Relaxed structures from a DFT study of interstitial H in amorphous InGaZnO4 of low density (5.53 g/cm³)

They can include metastable forms and reference structures, such as a clean host or a free molecule. Learned potentials proposed many of the starting structures, and made any amorphous part.

A periodic cell (Ga24HIn24O96Zn24, charge +1), relaxed in r2SCAN:
169
Lattice="13.1285 0 0 0 13.1285 0 0 0 13.1285" pbc="T T T"
O 1.759 11.833 0.033
Ga 11.569 0.279 0.104
O 2.864 2.3 0.136
Zn 6.231 3.549 0.133
O 7.782 0.122 0.167
Zn 0.119 10.744 0.342
Zn 1.532 0.732 0.368
O 1.403 7.519 0.405
In 5.754 9.928 0.548
O 11.298 11.547 0.479
Ga 6.11 0.404 0.776
O 0.481 4.106 0.772
O 6.148 7.982 0.827
O 3.658 9.653 0.829
In 9.935 6.523 0.88
Zn 9.988 10.108 0.925
O 5.289 11.9 1.039
O 12.931 0.984 1.136
O 2.895 5.248 1.063
Zn 9.458 2.838 1.206
O 5.898 5.18 1.161
O 8.074 10.552 1.244
O 10.643 4.523 1.272
Zn 12.716 7.975 1.363
In 3.293 11.617 1.546
O 10.778 8.51 1.642
Ga 2.315 8.677 1.551
Zn 3.963 1.91 1.882
O 0.729 9.708 1.905
Zn 12.965 2.633 1.956
Zn 1.358 5.989 2.005
O 2.676 0.419 2.096
Ga 4.363 5.062 2.186
O 5.777 1.218 2.389
O 8.753 6.496 2.511
In 6.721 6.974 2.562
H 10.759 8.437 2.658
O 12.863 6.604 2.767
O 3.976 3.47 2.982
O 2.41 7.575 3.015
O 9.61 2.675 3.086
In 7.711 10.802 3.288
Zn 10.852 4.191 3.365
O 4.809 6.392 3.374
O 12.676 3.539 3.509
O 3.033 10.826 3.466
O 7.158 8.842 3.559
Zn 1.824 0.218 3.797
Zn 1.129 10.316 3.821
O 5.854 11.604 3.866
Ga 5.99 0.348 3.982
O 10.953 8.115 4.194
Ga 3.651 7.478 4.338
O 7.764 0.415 4.434
Ga 12.68 7.39 4.409
Ga 8.84 1.949 4.538
In 9.293 6.828 4.504
O 9.317 11.032 4.524
O 1.797 1.895 4.645
O 7.189 6.379 4.648
Ga 4.401 10.727 4.675
O 0.912 12.022 4.761
O 0.599 8.825 4.885
O 4.58 0.981 4.97
In 3.636 2.999 4.976
Ga 0.569 3.208 4.97
O 10.391 5.163 4.963
O 4.633 8.912 4.995
Zn 10.211 9.546 5.288
O 1.976 4.345 5.427
Ga 6.917 4.799 5.442
O 7.876 3.191 5.522
In 6.67 8.542 5.562
Zn 9.042 12.527 5.684
O 9.95 1.106 5.778
O 5.182 4.336 5.763
O 13.004 6.301 5.914
O 3.09 6.876 6.028
O 8.752 8.226 6.078
O 4.287 11.517 6.339
O 12.549 3.237 6.397
Ga 1.601 5.825 6.394
Zn 0.274 9.371 6.628
O 6.936 10.46 6.598
Ga 1.036 12.342 6.567
Ga 4.154 0.337 6.664
O 11.421 9.897 6.739
In 11.424 5.026 6.778
In 11.436 1.64 7.101
O 3.91 2.428 7.128
O 7.654 5.181 7.134
O 12.512 12.958 7.1
O 2.376 0.292 7.199
Ga 8.253 3.44 7.407
Ga 5.168 3.741 7.517
O 6.215 7.743 7.477
O 1.316 10.759 7.517
O 10.04 3.404 7.724
Ga 5.669 11.36 7.695
Zn 11.245 11.672 7.659
O 9.275 11.923 7.654
O 10.479 6.705 7.807
In 4.323 7.035 7.756
In 8.229 7.017 7.866
Ga 8.265 10.329 7.875
O 5.45 0.081 7.976
Zn 2.301 2.043 7.995
O 6.661 2.882 8.162
O 1.582 5.754 8.279
In 11.081 8.685 8.425
O 0.092 8.55 8.475
O 4.544 5.119 8.561
Zn 2.923 10.253 8.605
O 2.99 8.252 8.766
O 8.964 8.912 8.822
O 11.965 4.868 8.962
O 0.972 2.577 9.053
Ga 1.392 7.426 9.078
O 4.719 10.603 9.129
O 11.432 1.322 9.19
O 7.162 11.078 9.176
Zn 5.902 1.539 9.312
Zn 0.332 10.464 9.352
O 11.564 10.668 9.354
Zn 8.444 12.62 9.39
Ga 10.632 6.022 9.646
In 10.775 3.159 9.833
In 0.739 4.468 9.831
O 8.73 6.166 9.766
Zn 5.991 9.497 10.067
O 1.922 10.886 10.225
O 4.373 2.516 10.264
O 8.781 2.828 10.294
O 7.041 0.449 10.416
In 0.034 1.27 10.421
O 11.015 7.706 10.406
In 4.338 4.633 10.575
Zn 5.643 12.125 10.559
O 0.78 6.908 10.771
O 6.726 7.973 10.793
In 8.79 8.063 11.002
O 9.439 12.469 11.079
O 12.619 3.223 11.204
O 10.488 4.869 11.213
In 8.341 4.649 11.346
In 11.133 11.129 11.333
O 1.863 0.822 11.365
O 2.262 4.565 11.354
Ga 2.376 12.136 11.403
O 6.232 4.717 11.532
O 4.14 6.554 11.458
O 4.118 12.798 11.498
Ga 12.481 7.831 11.6
O 12.379 12.868 11.616
Ga 3.841 1.528 11.735
In 8.559 1.389 11.803
O 6.289 10.643 11.775
O 12.615 9.614 11.968
O 9.511 9.782 12.04
Zn 2.392 6.737 12.093
In 6.042 6.685 12.368
In 8.123 11.417 12.363
O 8.46 6.552 12.524
In 11.919 4.501 12.74
O 5.36 1.812 12.93
O 10.356 1.609 13.02
O 8.114 3.205 12.996
O 11.866 6.718 12.971
Ga 2.116 3.952 13.1

A periodic cell (Ga24HIn24O96Zn24, charge +1), relaxed in r2SCAN:
169
Lattice="13.1285 0 0 0 13.1285 0 0 0 13.1285" pbc="T T T"
O 7.743 0.158 0.12
Ga 11.563 0.321 0.055
Zn 6.21 3.561 0.119
Zn 0.122 10.781 0.314
O 1.403 7.527 0.399
O 11.295 11.585 0.428
In 5.74 9.931 0.513
Zn 1.482 0.715 0.592
O 0.443 4.117 0.728
O 3.626 9.684 0.741
Ga 6.089 0.418 0.77
O 6.117 7.987 0.806
In 9.93 6.533 0.851
Zn 10.001 10.125 0.889
O 2.868 5.179 1.022
O 5.871 5.191 1.137
O 5.319 11.894 1.07
O 12.849 1.007 1.186
Zn 9.434 2.865 1.182
O 10.634 4.53 1.235
O 8.097 10.579 1.223
Zn 12.717 7.996 1.33
Ga 2.312 8.708 1.53
In 3.303 11.634 1.488
O 10.784 8.528 1.611
Zn 4.014 1.924 1.844
Zn 12.887 2.693 1.935
O 0.746 9.766 1.878
Zn 1.355 5.995 1.966
O 2.742 0.431 2.14
Ga 4.334 5.048 2.165
O 5.82 1.227 2.395
O 8.737 6.511 2.475
In 6.7 6.977 2.537
H 10.765 8.46 2.629
O 12.873 6.642 2.744
O 3.96 3.454 2.971
O 2.416 7.594 2.98
O 9.585 2.697 3.063
O 4.789 6.381 3.348
In 7.708 10.812 3.264
Zn 10.824 4.21 3.36
O 3.065 10.815 3.401
O 12.656 3.585 3.501
O 7.163 8.848 3.53
Zn 1.176 10.354 3.83
Zn 1.983 0.224 3.894
O 5.866 11.62 3.873
Ga 5.978 0.362 3.997
O 10.945 8.15 4.158
Ga 3.648 7.487 4.312
Ga 12.677 7.431 4.383
O 7.744 0.45 4.474
Ga 8.834 1.971 4.528
In 9.273 6.871 4.465
O 9.308 11.059 4.509
O 7.169 6.397 4.62
O 1.779 1.913 4.68
Ga 4.4 10.746 4.658
O 4.516 0.976 4.945
O 10.36 5.205 4.936
O 0.586 8.874 4.87
O 1.092 12.027 4.869
In 3.594 3.018 5.002
Ga 0.559 3.239 4.957
O 4.633 8.925 4.958
O 1.96 4.415 5.328
Zn 10.218 9.579 5.266
Ga 6.895 4.819 5.419
O 7.868 3.22 5.503
In 6.662 8.563 5.537
O 9.969 1.128 5.749
O 5.163 4.335 5.749
Zn 9.039 12.552 5.678
O 12.99 6.346 5.891
O 3.085 6.902 6.004
O 8.745 8.254 6.051
O 12.509 3.291 6.35
O 4.283 11.538 6.317
Ga 1.588 5.853 6.357
Zn 0.286 9.423 6.621
O 6.932 10.473 6.578
Ga 4.142 0.387 6.678
In 11.405 5.067 6.745
O 11.422 9.924 6.723
Ga 1.115 12.395 6.677
In 11.469 1.662 7.06
O 7.635 5.213 7.105
O 12.542 12.978 7.095
O 3.904 2.415 7.187
O 2.458 0.256 7.428
Ga 8.255 3.48 7.38
Ga 5.158 3.732 7.503
O 6.205 7.767 7.455
O 1.319 10.767 7.579
O 9.285 11.936 7.639
O 10.035 3.443 7.699
In 4.32 7.036 7.729
Ga 5.665 11.378 7.664
Zn 11.265 11.699 7.65
O 10.464 6.731 7.785
In 8.221 7.041 7.84
Ga 8.271 10.341 7.844
O 5.51 0.102 7.918
O 6.677 2.925 8.162
O 1.586 5.78 8.241
In 11.082 8.705 8.403
O 4.549 5.125 8.544
O 0.087 8.552 8.455
Zn 2.675 1.832 8.637
Zn 2.932 10.248 8.642
O 3.005 8.252 8.757
O 8.965 8.926 8.8
O 0.991 2.587 8.902
O 11.957 4.896 8.931
O 11.396 1.329 9.141
Ga 1.396 7.439 9.061
O 4.723 10.672 9.14
Zn 5.97 1.526 9.245
O 7.176 11.074 9.157
O 11.582 10.688 9.344
Zn 0.348 10.432 9.39
Zn 8.439 12.614 9.38
Ga 10.622 6.039 9.618
In 0.744 4.432 9.728
O 8.716 6.181 9.741
In 10.762 3.171 9.79
Zn 6.011 9.526 10.04
O 4.293 2.455 10.164
In 0.043 1.281 10.296
O 8.765 2.837 10.263
O 1.942 10.731 10.322
O 7.017 0.442 10.417
O 11.007 7.72 10.385
In 4.312 4.636 10.544
Zn 5.606 12.132 10.567
O 2.021 0.747 10.756
O 0.79 6.946 10.761
O 6.714 7.987 10.777
In 8.781 8.08 10.98
O 12.619 3.219 11.146
O 9.441 12.499 11.067
O 10.466 4.872 11.173
O 2.254 4.54 11.291
In 8.318 4.658 11.308
In 11.141 11.165 11.312
Ga 2.367 12.139 11.331
O 4.124 6.548 11.449
O 6.198 4.699 11.501
Ga 12.475 7.849 11.576
O 4.124 12.759 11.63
O 12.418 12.926 11.587
Ga 3.774 1.482 11.68
In 8.564 1.406 11.771
O 6.295 10.657 11.759
O 12.601 9.631 11.966
O 9.508 9.806 12.007
Zn 2.376 6.764 12.064
In 6.026 6.688 12.342
In 8.123 11.439 12.35
O 8.441 6.555 12.497
In 11.898 4.505 12.68
O 11.856 6.726 12.938
O 10.344 1.646 12.988
O 5.206 1.859 13.018
O 8.082 3.212 12.967
Ga 2.059 3.917 13.03
O 2.649 2.181 13.094
O 1.727 11.966 13.117

A periodic cell (Ga24HIn24O96Zn24, charge +1), relaxed in HSE06:
169
Lattice="13.1285 0 0 0 13.1285 0 0 0 13.1285" pbc="T T T"
O 1.773 11.844 0.012
O 7.754 0.129 0.125
Ga 11.567 0.284 0.095
O 2.833 2.319 0.103
Zn 6.242 3.565 0.11
Zn 0.127 10.757 0.317
Zn 1.526 0.736 0.353
O 1.421 7.523 0.399
In 5.72 9.931 0.5
O 11.307 11.556 0.456
O 0.456 4.107 0.713
Ga 6.103 0.402 0.772
O 6.154 8.005 0.807
O 3.647 9.673 0.8
In 9.928 6.528 0.864
Zn 10.009 10.112 0.909
O 5.283 11.893 1.021
O 12.925 0.989 1.122
O 2.886 5.222 1.08
O 5.895 5.197 1.141
Zn 9.456 2.853 1.188
O 10.641 4.54 1.234
O 8.107 10.577 1.24
Zn 12.72 7.967 1.344
Ga 2.314 8.7 1.533
In 3.294 11.63 1.534
O 10.782 8.504 1.624
Zn 3.978 1.921 1.85
Zn 12.957 2.663 1.906
O 0.732 9.719 1.878
Zn 1.398 6.036 2.016
O 2.683 0.426 2.074
Ga 4.375 5.059 2.175
O 5.783 1.197 2.386
O 8.744 6.536 2.485
In 6.716 6.996 2.545
H 10.757 8.432 2.632
O 12.888 6.622 2.763
O 4.013 3.467 2.977
O 2.431 7.613 3.003
O 9.581 2.702 3.074
O 4.809 6.405 3.346
In 7.709 10.787 3.265
Zn 10.848 4.181 3.369
O 3.047 10.828 3.441
O 12.662 3.512 3.494
O 7.138 8.848 3.555
Zn 1.814 0.25 3.774
Zn 1.132 10.325 3.799
O 5.874 11.609 3.858
Ga 5.996 0.352 3.982
O 10.939 8.113 4.172
Ga 3.667 7.489 4.325
Ga 12.668 7.405 4.396
O 7.757 0.447 4.45
Ga 8.834 1.968 4.53
In 9.284 6.827 4.477
O 9.297 11.034 4.507
O 1.802 1.918 4.633
O 7.191 6.373 4.613
Ga 4.414 10.733 4.651
O 0.919 12.037 4.733
Ga 0.567 3.223 4.948
O 0.572 8.848 4.869
O 4.594 0.999 4.969
In 3.639 3.007 4.96
O 10.398 5.188 4.951
O 4.641 8.921 4.984
Zn 10.202 9.546 5.265
O 1.973 4.357 5.4
Ga 6.907 4.813 5.429
O 7.878 3.216 5.51
In 6.673 8.549 5.554
O 9.963 1.124 5.75
Zn 9.044 12.544 5.656
O 5.18 4.343 5.752
O 13.004 6.309 5.892
O 3.094 6.877 6.008
O 8.742 8.21 6.049
O 4.301 11.533 6.308
O 12.545 3.252 6.376
Ga 1.599 5.833 6.369
Ga 1.023 12.349 6.539
Ga 4.152 0.341 6.645
Zn 0.251 9.395 6.612
O 6.925 10.45 6.607
O 11.396 9.903 6.732
In 11.425 5.043 6.761
In 11.44 1.654 7.069
O 3.9 2.449 7.113
O 7.656 5.204 7.111
O 12.496 12.966 7.059
O 2.37 0.297 7.155
Ga 8.248 3.468 7.383
O 6.208 7.725 7.445
Ga 5.153 3.759 7.504
O 1.305 10.775 7.5
Zn 11.236 11.681 7.65
O 9.264 11.939 7.64
O 10.032 3.422 7.704
In 4.318 7.042 7.731
Ga 5.656 11.367 7.68
O 10.481 6.72 7.793
In 8.231 7.03 7.844
Ga 8.258 10.353 7.873
O 5.428 0.086 7.972
Zn 2.283 2.032 7.959
O 6.656 2.914 8.141
O 1.559 5.764 8.254
In 11.071 8.7 8.413
O 0.078 8.563 8.455
O 4.533 5.137 8.551
Zn 2.916 10.245 8.61
O 2.978 8.242 8.736
O 8.957 8.925 8.794
O 11.963 4.886 8.941
Ga 1.374 7.433 9.047
O 11.459 1.364 9.149
O 1.001 2.587 9.066
O 4.72 10.596 9.103
O 7.157 11.1 9.168
Zn 5.902 1.567 9.289
Zn 0.329 10.476 9.328
O 11.559 10.681 9.347
Zn 8.438 12.635 9.385
Ga 10.625 6.039 9.621
O 8.725 6.189 9.745
In 10.775 3.18 9.795
In 0.736 4.471 9.802
Zn 6.007 9.526 10.064
O 1.916 10.902 10.212
O 4.391 2.554 10.288
O 8.805 2.837 10.299
O 7.043 0.485 10.396
In 0.024 1.3 10.419
O 11.006 7.72 10.382
In 4.346 4.662 10.565
Zn 5.654 12.158 10.55
O 0.778 6.952 10.749
O 6.736 8.005 10.812
In 8.792 8.07 10.989
O 9.427 12.469 11.075
O 12.601 3.25 11.173
O 10.483 4.886 11.176
O 1.846 0.824 11.344
O 2.251 4.603 11.332
In 8.347 4.659 11.324
In 11.126 11.146 11.318
Ga 2.378 12.155 11.381
O 6.245 4.746 11.513
O 4.151 6.556 11.469
O 4.112 12.831 11.467
Ga 12.468 7.853 11.572
O 12.35 12.898 11.589
Ga 3.832 1.551 11.732
In 8.566 1.397 11.792
O 6.295 10.675 11.767
O 12.602 9.629 11.95
O 9.508 9.793 12.018
Zn 2.381 6.76 12.053
In 6.05 6.699 12.358
In 8.13 11.42 12.368
O 8.478 6.56 12.5
In 11.907 4.537 12.701
O 11.858 6.737 12.941
O 10.333 1.59 13.03
O 5.317 1.828 12.976
O 8.114 3.213 12.967
Ga 2.101 3.975 13.074

A periodic cell (Ga24HIn24O96Zn24, charge +1), relaxed in r2SCAN:
169
Lattice="13.1285 0 0 0 13.1285 0 0 0 13.1285" pbc="T T T"
O 7.716 0.098 0.143
O 1.661 11.814 0.084
O 2.941 2.264 0.175
Zn 6.089 3.586 0.154
O 1.317 7.532 0.313
Zn 1.438 0.734 0.377
Zn 0.049 10.667 0.392
O 11.205 11.527 0.407
In 5.662 9.923 0.549
Ga 6.014 0.372 0.747
O 0.495 4.072 0.794
O 6.079 7.975 0.843
O 12.755 1.088 0.928
In 10.006 6.547 0.865
O 3.549 9.636 0.92
Zn 9.838 10.078 0.876
O 2.835 5.297 1.004
O 5.16 11.899 1.005
O 5.809 5.179 1.19
O 7.941 10.578 1.188
O 10.666 4.449 1.333
O 10.632 8.488 1.32
Zn 9.111 3.252 1.467
Ga 2.155 8.626 1.549
In 3.188 11.604 1.584
Zn 1.066 6.01 1.731
Zn 3.82 1.874 2.008
Zn 12.882 2.612 1.959
O 2.513 0.411 2.125
O 0.612 9.719 2.051
Ga 4.241 5.108 2.2
Zn 12.227 8.39 2.261
O 5.672 1.197 2.353
O 8.744 6.302 2.469
In 6.722 6.902 2.54
O 12.807 6.613 2.864
O 3.876 3.495 2.994
O 2.366 7.563 3.012
O 9.598 2.703 3.16
In 7.74 10.733 3.265
O 4.794 6.385 3.395
Zn 10.915 4.199 3.452
O 7.263 8.757 3.536
O 12.698 3.457 3.554
O 2.999 10.963 3.565
O 5.883 11.569 3.816
Zn 1.799 0.123 3.894
Ga 5.992 0.318 3.947
Zn 1.17 10.27 3.968
O 11.108 8.121 4.239
Ga 3.611 7.474 4.327
O 7.761 0.412 4.41
In 9.36 6.88 4.389
O 9.347 10.989 4.497
Ga 8.835 1.932 4.601
O 7.235 6.354 4.647
Ga 12.759 7.263 4.586
O 1.817 1.823 4.704
Ga 4.439 10.712 4.667
O 4.662 8.894 4.939
O 0.832 11.97 4.87
O 4.601 0.951 4.965
In 3.644 2.97 4.997
Ga 0.581 3.131 5.029
O 10.436 5.22 5.002
O 0.709 8.722 4.989
Zn 10.286 9.53 5.293
O 1.987 4.253 5.529
Ga 6.95 4.792 5.466
In 6.702 8.476 5.53
O 7.903 3.184 5.577
Zn 9.066 12.479 5.646
O 5.212 4.292 5.749
O 9.963 1.055 5.788
O 3.121 6.833 6.041
O 8.804 8.197 6.046
O 13.058 6.195 6.056
O 4.335 11.49 6.33
O 12.502 3.171 6.405
Ga 1.674 5.747 6.488
O 6.971 10.413 6.56
Ga 4.181 0.302 6.666
Zn 0.315 9.327 6.702
Ga 1.043 12.31 6.667
O 11.461 9.84 6.781
In 11.415 4.96 6.854
O 3.931 2.382 7.142
In 11.409 1.595 7.164
O 7.621 5.154 7.192
O 12.535 12.937 7.234
O 2.418 0.24 7.253
Ga 8.236 3.419 7.476
Ga 5.182 3.712 7.506
O 6.26 7.731 7.464
O 1.345 10.719 7.588
O 9.29 11.88 7.618
Ga 5.71 11.305 7.667
Zn 11.269 11.607 7.701
O 10.014 3.343 7.803
In 4.37 7.022 7.761
In 8.3 6.987 7.838
Ga 8.311 10.257 7.832
O 10.518 6.65 7.862
O 5.494 0.029 7.967
Zn 2.338 2.005 8.045
O 6.64 2.812 8.155
O 1.649 5.671 8.361
O 4.577 5.095 8.546
O 0.154 8.478 8.523
In 11.147 8.601 8.489
Zn 2.942 10.204 8.661
O 3.025 8.207 8.792
O 9.012 8.865 8.805
O 0.928 2.492 9.03
O 11.948 4.777 9.027
O 4.746 10.598 9.129
O 7.202 11.001 9.141
O 11.325 1.244 9.236
Ga 1.442 7.348 9.152
Zn 5.854 1.49 9.3
Zn 8.365 12.62 9.259
Zn 0.374 10.368 9.435
O 11.606 10.571 9.361
Ga 10.678 5.968 9.734
O 8.759 6.163 9.772
In 0.714 4.38 9.871
In 10.638 3.019 9.974
Zn 6.033 9.469 10.047
O 4.334 2.464 10.221
O 8.556 2.889 10.297
O 1.961 10.834 10.289
O 7.016 0.358 10.4
In 13.12 1.182 10.386
In 4.305 4.601 10.544
O 11.073 7.644 10.509
Zn 5.515 12.063 10.51
O 0.821 6.804 10.817
O 6.735 7.942 10.786
O 9.51 12.326 10.885
In 8.811 8.023 10.997
H 9.92 0.057 11.22
O 12.6 3.115 11.225
O 10.415 4.741 11.239
O 2.284 4.422 11.343
In 8.273 4.73 11.336
In 11.184 10.899 11.348
O 1.815 0.82 11.424
O 4.127 6.538 11.406
Ga 2.303 12.123 11.461
O 12.435 12.679 11.512
O 4.06 12.783 11.514
O 6.17 4.708 11.555
Ga 3.82 1.511 11.724
Ga 12.607 7.704 11.842
O 6.215 10.632 11.761
In 8.147 1.576 11.861
O 9.397 9.821 11.941
O 12.691 9.529 11.992
Zn 2.438 6.729 12.14
O 10.247 1.317 12.264
In 8.051 11.432 12.286
In 5.998 6.704 12.36
O 8.437 6.546 12.546
In 11.882 4.358 12.749
O 5.497 1.788 12.754
Ga 11.5 0.226 13.024
O 11.891 6.449 12.956
O 8.033 3.311 13.103
Ga 2.137 3.905 13.113

A periodic cell (Ga24HIn24O96Zn24, charge +1), relaxed in HSE06:
169
Lattice="13.1285 0 0 0 13.1285 0 0 0 13.1285" pbc="T T T"
O 7.731 0.098 0.131
Zn 6.113 3.584 0.134
O 1.734 11.812 0.051
O 2.931 2.266 0.172
Zn 1.466 0.712 0.372
O 1.371 7.494 0.431
Zn 0.11 10.691 0.352
O 11.256 11.503 0.403
In 5.712 9.918 0.535
Ga 6.045 0.366 0.762
O 0.466 4.016 0.756
In 9.969 6.587 0.913
O 6.119 7.979 0.853
O 3.63 9.642 0.868
Zn 9.949 10.035 0.936
O 12.785 1.023 0.965
O 5.208 11.883 1.008
O 2.862 5.192 1.097
O 5.838 5.166 1.2
O 8.038 10.563 1.231
O 10.649 4.51 1.308
O 10.736 8.447 1.404
Zn 9.116 3.291 1.463
Zn 12.573 8.077 1.621
Ga 2.282 8.646 1.554
In 3.236 11.595 1.57
Zn 12.883 2.602 1.927
Zn 3.851 1.861 2.001
Zn 1.313 6.009 1.96
O 0.723 9.704 1.95
O 2.553 0.386 2.118
Ga 4.314 5.044 2.238
O 5.693 1.166 2.369
O 8.714 6.326 2.507
In 6.717 6.926 2.571
O 12.872 6.578 2.835
O 3.958 3.447 3.041
O 2.429 7.565 3.019
O 9.564 2.703 3.152
In 7.725 10.718 3.282
O 4.808 6.365 3.407
O 12.668 3.399 3.549
Zn 10.905 4.16 3.47
O 3.023 10.884 3.514
O 7.174 8.778 3.565
O 5.885 11.57 3.841
Zn 1.779 0.155 3.864
Zn 1.136 10.267 3.88
Ga 5.991 0.317 3.974
O 7.75 0.433 4.442
Ga 3.644 7.455 4.357
O 10.988 7.999 4.383
In 9.313 6.797 4.468
Ga 12.688 7.325 4.498
O 9.312 10.987 4.515
Ga 8.817 1.952 4.61
O 1.811 1.838 4.697
O 7.203 6.344 4.672
Ga 4.43 10.703 4.666
O 0.849 11.968 4.819
O 0.644 8.755 4.933
O 4.605 0.957 4.99
In 3.634 2.963 5.026
Ga 0.566 3.134 5.017
O 10.362 5.115 5.036
O 4.644 8.889 4.983
Zn 10.243 9.505 5.273
O 1.969 4.267 5.487
Ga 6.909 4.791 5.497
O 7.864 3.186 5.587
In 6.675 8.485 5.566
Zn 9.059 12.5 5.645
O 9.96 1.08 5.786
O 5.177 4.303 5.794
O 13.026 6.209 5.969
O 3.098 6.82 6.045
O 8.731 8.186 6.087
O 4.322 11.494 6.324
O 12.514 3.18 6.417
Ga 1.619 5.758 6.439
O 6.932 10.408 6.601
Ga 1.012 12.302 6.618
Ga 4.16 0.292 6.669
Zn 0.267 9.34 6.653
In 11.421 4.981 6.831
O 11.419 9.863 6.767
O 2.384 0.237 7.203
In 11.403 1.612 7.155
O 3.902 2.391 7.16
O 7.613 5.162 7.202
O 12.504 12.94 7.176
Ga 8.225 3.432 7.472
Ga 5.146 3.718 7.544
O 6.208 7.707 7.48
O 1.322 10.719 7.548
O 9.264 11.89 7.629
Ga 5.673 11.31 7.686
Zn 11.242 11.619 7.693
O 10 3.348 7.804
O 10.485 6.656 7.845
In 4.329 7.005 7.762
In 8.25 6.999 7.856
Ga 8.279 10.279 7.854
O 5.441 0.029 7.996
Zn 2.288 1.972 8.016
O 6.627 2.841 8.17
O 1.583 5.68 8.32
In 11.098 8.619 8.436
O 0.105 8.483 8.481
O 4.534 5.101 8.582
Zn 2.926 10.191 8.664
O 2.987 8.191 8.778
O 8.979 8.881 8.816
O 11.94 4.803 9.002
O 0.953 2.501 9.078
Ga 1.391 7.357 9.098
O 4.734 10.576 9.135
O 11.361 1.292 9.226
O 7.179 11.036 9.161
Zn 5.849 1.51 9.307
Zn 8.377 12.625 9.291
Zn 0.353 10.397 9.36
O 11.581 10.573 9.355
Ga 10.637 5.977 9.683
O 8.73 6.187 9.778
In 10.658 3.064 9.947
In 0.702 4.386 9.851
Zn 6.031 9.488 10.073
O 4.354 2.511 10.275
O 8.604 2.915 10.331
O 1.927 10.866 10.251
O 7.042 0.414 10.399
In 13.111 1.221 10.429
O 11.032 7.659 10.444
Zn 5.585 12.083 10.537
In 4.299 4.629 10.584
O 0.795 6.855 10.787
O 6.721 7.965 10.838
O 9.517 12.314 10.922
In 8.789 8.036 11.009
O 12.574 3.166 11.219
O 10.433 4.795 11.221
H 9.93 0.034 11.28
In 11.199 10.903 11.342
O 1.82 0.824 11.417
O 2.248 4.488 11.366
In 8.292 4.746 11.353
Ga 2.327 12.139 11.419
O 4.105 6.529 11.489
O 12.444 12.685 11.508
O 4.077 12.8 11.469
O 6.186 4.741 11.561
Ga 3.834 1.516 11.741
Ga 12.501 7.725 11.681
O 6.289 10.657 11.785
In 8.2 1.573 11.863
O 12.681 9.515 11.984
O 9.443 9.796 11.97
Zn 2.357 6.722 12.114
O 10.262 1.262 12.298
In 5.989 6.707 12.386
In 8.125 11.41 12.364
O 8.465 6.558 12.55
In 11.894 4.458 12.745
O 5.476 1.78 12.804
Ga 11.53 0.198 13.047
O 11.899 6.554 12.954
O 8.047 3.303 13.087
Ga 2.113 3.898 13.119
